Relaxed crystal structures

Tl2Hg5Te8 (I-4m2), relaxed in r2SCAN+rVV10:
{"group": "I-4m2", "cell": {"a": 9.086, "c": 12.811}, "sites": [["Tl", "4e", 0, 0, 0.2453], ["Hg", "2c", 0, 0.5, 0.25], ["Hg", "8g", 0.226, 0.226, 0], ["Te", "8i", 0.2529, 0, 0.617], ["Te", "8i", 0.2787, 0, 0.1401]]}

KTl(CN)4 (I41/a), relaxed in r2SCAN+rVV10:
{"group": "I4_1/a", "origin": 2, "cell": {"a": 7.363, "c": 14.503}, "sites": [["K", "4a", 0, 0.25, 0.125], ["Tl", "4b", 0, 0.25, 0.625], ["C", "16f", 0.1599, 0.0637, 0.711], ["N", "16f", 0.2155, 0.0039, 0.0054]]}
